Relaxed surfaces of Li8GeO6 (P63cm)

Miller indices refer to the conventional cell with roughly a = 5.5 Å, c = 10.7 Å. A slab's termination, or an adsorbate's site, needn't be the most stable one. Unless it was free, the lattice is the bulk crystal's, which may come from another functional.

A (0001) slab (2 Ge, 16 Li and 12 O atoms), relaxed in r2SCAN with the first 15 atoms held:
30
Lattice="5.4735 0 0 -2.7367 4.7402 0 0 0 23.2391" pbc="T T F"
Ge 0 0 9.921
O 3.796 0 10.423
O 0.839 1.452 10.423
O -1.898 3.288 10.423
Li 2.737 1.58 10.873
Li 0 3.16 10.873
Li 3.763 0 12.366
Li 0.855 1.481 12.366
Li -1.882 3.259 12.366
O 2.737 1.58 12.914
O 0 3.16 12.914
O 0 0 13.463
Li 2.173 0 13.855
Li -1.086 1.881 13.855
Li 1.65 2.859 13.855
Li 1.794 0 7.1
Li -0.897 1.554 7.1
Li 1.84 3.187 7.1
O 2.737 1.58 7.592
O 0 3.16 7.592
O 0 0 8.084
Li 3.311 0 8.581
Li 1.081 1.873 8.581
Li -1.655 2.867 8.581
Ge 0 0 15.32
O 1.705 0 15.712
O -0.852 1.476 15.712
O 1.884 3.264 15.712
Li 2.737 1.58 16.071
Li 0 3.16 16.071

A (10-10) slab (6 Ge, 48 Li and 36 O atoms), relaxed in r2SCAN:
90
Lattice="5.4735 0 0 0 10.6727 0 0 0 27.3033" pbc="T T F"
Li 1.17 0.969 6.901
Li 4.304 6.305 6.901
O 1.78 2.687 7.427
O 3.693 8.023 7.427
Li 5.419 3.308 7.456
Li 1.764 4.663 7.485
O 0.006 5.141 7.466
Li 0.055 8.644 7.456
Li 3.71 9.999 7.485
O 5.468 10.477 7.466
Ge 2.673 2.174 8.848
Ge 2.8 7.51 8.848
O 2.766 0.384 8.877
O 4.34 2.718 8.882
O 2.708 5.721 8.877
O 1.134 8.054 8.882
Li 4.877 0.799 8.961
Li 4.383 4.688 8.956
Li 0.597 6.136 8.961
Li 1.09 10.024 8.956
O 1.863 2.677 10.328
O 3.61 8.013 10.328
Li 1.867 4.623 10.394
Li 3.606 9.96 10.394
Li 5.439 3.146 10.476
O 5.461 5.188 10.525
Li 0.034 8.482 10.476
O 0.013 10.524 10.525
Li 1.649 0.808 10.828
Li 3.824 6.144 10.828
Li 4.393 0.773 11.787
Li 1.081 6.109 11.787
Li 2.727 3.129 12.053
O 2.731 5.172 12.071
Li 2.746 8.466 12.053
O 2.742 10.508 12.071
O 4.626 2.683 12.199
Li 4.612 4.625 12.178
O 0.848 8.019 12.199
Li 0.862 9.962 12.178
O 5.473 0.389 13.652
Li 2.176 0.78 13.652
Ge 5.467 2.183 13.652
O 1.674 2.68 13.652
Li 1.711 4.62 13.652
O 0.001 5.725 13.652
Li 3.297 6.116 13.652
Ge 0.006 7.52 13.652
O 3.8 8.017 13.652
Li 3.762 9.956 13.652
O 4.626 2.683 15.104
Li 4.612 4.625 15.125
O 0.848 8.019 15.104
Li 0.862 9.962 15.125
Li 2.727 3.129 15.25
O 2.731 5.172 15.232
Li 2.746 8.466 15.25
O 2.742 10.508 15.232
Li 4.393 0.773 15.516
Li 1.081 6.109 15.516
Li 1.649 0.808 16.475
Li 3.824 6.144 16.475
Li 5.439 3.146 16.828
O 5.461 5.188 16.778
Li 0.034 8.482 16.828
O 0.013 10.524 16.778
Li 1.867 4.623 16.91
Li 3.606 9.96 16.91
O 1.863 2.677 16.975
O 3.61 8.013 16.975
Li 4.877 0.799 18.342
Li 4.383 4.688 18.348
Li 0.597 6.136 18.342
Li 1.09 10.024 18.348
O 2.766 0.384 18.426
O 4.34 2.718 18.421
O 2.708 5.721 18.426
O 1.134 8.054 18.421
Ge 2.673 2.174 18.455
Ge 2.8 7.51 18.455
Li 5.419 3.308 19.847
Li 1.764 4.663 19.819
O 0.006 5.141 19.838
Li 0.055 8.644 19.847
Li 3.71 9.999 19.819
O 5.468 10.477 19.838
O 1.78 2.687 19.877
O 3.693 8.023 19.877
Li 1.17 0.969 20.402
Li 4.304 6.305 20.402

A (10-12) slab (6 Ge, 48 Li and 36 O atoms), relaxed in r2SCAN with the first 34 atoms held:
90
Lattice="5.4735 0 0 0 14.2752 0 0 0 24.5023" pbc="T T F"
Li 4.447 0.328 10.385
Li 3.763 7.466 10.385
Li 2.737 5.3 10.574
Li 0 12.437 10.574
O 2.737 1.148 11.113
O 0 8.286 11.113
Li 0.564 1.441 11.373
Li 2.173 8.578 11.373
Li 0.855 6.482 11.492
Li 1.882 13.62 11.492
O 3.575 3.829 11.552
O 4.635 10.967 11.552
Li 0 4.25 11.755
Li 2.737 11.388 11.755
O 2.737 6.826 11.929
O 0 13.963 11.929
Ge 2.737 2.49 12.305
Ge 0 9.627 12.305
O 1.06 2.865 12.638
O 1.677 10.002 12.638
Li 3.823 0.191 12.78
Li 3.592 5.301 12.821
Li 4.387 7.329 12.78
Li 4.618 12.439 12.821
O 0 5.776 13.111
O 2.737 12.914 13.111
Li 1.65 6.68 13.51
Li 1.086 13.817 13.51
O 3.575 1.9 13.724
O 4.635 9.038 13.724
Li 1.027 4.318 13.928
Li 1.71 11.455 13.928
Li 0 2.152 14.118
Li 2.737 9.289 14.118
Li 2.339 1.513 7.217
Li 0.397 8.65 7.217
O 5.328 4.236 7.631
O 2.882 11.373 7.631
Li 3.349 4.452 7.904
Li 4.862 11.589 7.904
Li 4.674 2.572 8.028
O 0.779 7.062 7.969
Li 3.537 9.709 8.028
O 1.958 14.2 7.969
O 2.836 2.76 8.386
O 5.374 9.898 8.386
Li 0.212 0.113 8.522
Li 2.525 7.251 8.522
Ge 5.461 5.651 8.648
Ge 2.75 12.789 8.648
Li 1.122 3.388 9.043
O 3.767 6.023 9.028
Li 1.615 10.526 9.043
O 4.444 13.16 9.028
Li 1.977 1.328 9.396
Li 0.759 8.465 9.396
O 0.058 1.744 9.488
O 2.678 8.882 9.488
Li 3.887 2.696 10.015
Li 4.323 9.833 10.015
O 0.862 5.11 10.082
O 1.875 12.248 10.082
O 2.712 5.179 14.574
O 0.024 12.317 14.574
O 0.868 0.689 15.028
Li 3.493 3.409 15.001
Li 4.901 5.421 14.968
O 1.869 7.827 15.028
Li 4.717 10.546 15.001
Li 3.309 12.559 14.968
Li 2.879 1.15 15.367
Li 5.331 8.288 15.367
O 5.4 3.632 15.538
O 2.811 10.77 15.538
Ge 2.688 6.485 15.839
Ge 0.049 13.623 15.839
Li 0.971 2.169 16.146
O 4.369 6.819 16.138
Li 1.766 9.306 16.146
O 3.841 13.957 16.138
O 2.638 2.668 16.53
Li 1.546 4.207 16.531
O 0.099 9.806 16.53
Li 1.191 11.345 16.531
Li 4.215 3.3 17.001
Li 3.995 10.438 17.001
O 1.756 5.957 17.197
O 0.981 13.095 17.197
Li 0.193 6.855 17.388
Li 2.544 13.992 17.388

A (21-30) slab (12 Ge, 96 Li and 72 O atoms), relaxed in r2SCAN:
180
Lattice="10.6727 0 0 0 14.4815 0 0 0 25.8626" pbc="T T F"
Li 0.869 12.215 7.157
O 2.718 11.693 7.408
Li 4.655 11.793 7.352
Li 6.234 0.341 7.802
Li 0.856 8.269 7.929
Li 8.665 13.422 7.897
Li 4.565 8.499 7.997
O 2.705 8.767 7.982
Li 3.242 13.447 7.995
O 10.465 13.369 7.989
O 5.122 13.459 7.964
O 5.638 10.267 8.257
Li 4.329 5.426 8.429
O 8.007 0.617 8.477
Li 10.075 0.611 8.538
O 2.475 5.345 8.539
O 0.447 10.342 8.506
Ge 2.233 10.376 8.464
Li 1.454 3.704 8.648
Li 0.724 5.738 8.723
Ge 7.238 10.383 8.818
O 7.994 11.895 8.929
Li 10.046 11.868 9.04
Li 2.964 7.076 9.077
O 5.087 7.133 9.085
Li 8.67 7.219 9.114
O 10.5 7.343 9.141
O 2.725 2.389 9.216
Li 4.612 2.504 9.234
Li 6.184 12.713 9.248
O 8.001 9.013 9.464
Li 10.03 9.138 9.574
Li 0.789 13.479 9.592
O 5.13 4.167 9.74
Li 8.682 4.154 9.707
O 10.554 4.219 9.691
Li 6.106 5.709 9.745
O 2.691 13.991 9.724
Li 4.606 14.038 9.732
Li 3.185 4.237 9.851
Li 6.148 8.352 9.957
Ge 7.529 1.045 10.112
O 2.721 10.71 10.135
Li 4.611 10.685 10.129
O 0.368 0.971 10.243
Ge 2.15 1.112 10.23
O 5.738 1.107 10.18
O 8.029 5.899 10.325
Li 10.065 5.903 10.429
Li 0.837 10.767 10.619
O 8.095 2.61 10.658
Li 10.086 2.62 10.665
Li 0.795 7.891 10.683
O 5.234 12.43 10.837
Li 6.163 3.112 10.921
Li 4.549 7.407 10.899
O 10.509 12.392 10.876
Li 3.152 12.464 10.853
Li 8.54 12.455 10.893
O 2.667 7.509 11.047
O 8.025 14.269 11.245
Li 0.834 4.133 11.34
Li 3.148 9.328 11.428
O 5.24 9.296 11.365
Li 9.98 14.249 11.353
Li 8.527 9.28 11.504
O 10.503 9.328 11.477
Li 4.673 4.601 11.55
O 2.714 4.632 11.677
Li 6.079 10.978 11.723
Li 6.173 13.91 11.701
O 2.669 1.366 11.904
Li 4.633 1.391 11.905
Ge 7.533 6.176 11.994
O 0.388 6.235 12.12
Ge 2.181 6.225 12.123
O 5.751 6.235 12.06
O 8.003 11.025 12.077
Li 9.983 11.063 12.153
Li 0.787 1.432 12.384
Li 0.824 13.054 12.388
Li 8.522 3.042 12.567
O 5.203 3.1 12.647
O 10.537 3.082 12.636
O 8.061 7.756 12.556
Li 9.994 7.823 12.633
Li 3.149 3.075 12.691
Li 6.127 8.21 12.717
Li 4.649 12.714 12.718
O 2.718 12.681 12.787
O 8.055 4.903 13.075
Li 9.985 4.87 13.144
Li 0.791 9.374 13.145
O 5.201 0.022 13.226
Li 8.486 0.028 13.172
O 10.539 0.003 13.216
Li 4.657 9.761 13.23
Li 3.186 0.061 13.296
O 2.725 9.828 13.306
Li 6.123 1.672 13.479
Li 6.16 4.53 13.475
Li 4.647 6.522 13.709
O 5.724 11.35 13.742
Ge 7.517 11.36 13.74
O 2.667 6.56 13.785
O 0.415 11.35 13.803
Ge 2.197 11.408 13.868
O 8.005 1.738 13.958
Li 9.969 1.712 13.958
Li 0.743 6.606 14.14
Li 0.837 3.675 14.162
O 8.051 12.952 14.186
Li 10.01 12.984 14.312
Li 3.19 8.305 14.358
O 5.166 8.256 14.385
Li 8.484 8.256 14.434
Li 4.644 3.335 14.509
O 10.576 8.289 14.498
Li 6.171 13.452 14.523
O 2.689 3.315 14.618
O 8.004 10.076 14.815
Li 0.827 14.473 14.942
Li 3.204 5.13 14.97
Li 8.488 5.121 15.009
O 5.173 5.193 14.987
O 10.571 5.155 15.025
Li 9.885 10.177 14.963
O 2.759 0.493 15.204
Li 4.749 0.483 15.198
Li 6.173 6.818 15.244
Li 6.132 9.693 15.179
Li 4.729 11.682 15.434
O 2.693 11.686 15.537
Ge 7.487 1.991 15.633
O 5.704 2.133 15.62
O 0.402 1.996 15.683
O 8.057 6.875 15.728
Li 9.947 6.9 15.734
Ge 2.193 2.058 15.751
Li 0.812 9.232 15.905
Li 8.521 13.348 16.012
Li 9.942 3.547 16.13
O 8.027 3.594 16.138
Li 0.77 11.875 16.117
O 10.466 13.418 16.123
Li 3.346 13.431 16.155
O 5.218 13.366 16.172
Li 6.126 4.105 16.27
Li 4.694 8.447 16.289
O 2.665 8.572 16.399
Li 9.949 0.599 16.629
O 8.061 0.714 16.647
Li 0.848 4.872 16.614
O 5.164 10.242 16.721
Li 3.333 10.366 16.749
Li 4.71 5.717 16.823
Li 8.3 10.508 16.786
O 10.423 10.452 16.778
O 2.658 5.69 16.934
Ge 1.901 7.202 17.044
Li 6.061 11.847 17.139
Li 6.79 13.88 17.215
Li 4.739 2.492 17.325
O 7.811 12.24 17.324
O 2.67 2.486 17.386
O 5.783 7.243 17.357
Ge 7.569 7.209 17.399
Li 9.665 12.159 17.433
O 0.302 7.318 17.605
Li 8.579 4.137 17.867
O 10.459 4.125 17.898
O 5.129 4.216 17.874
O 8.041 8.817 17.88
Li 9.902 9.085 17.865
Li 6.193 9.316 17.934
Li 3.328 4.162 17.966
Li 0.898 2.762 18.061
Li 9.991 5.792 18.51
O 8.054 5.892 18.454
Li 6.205 5.37 18.705
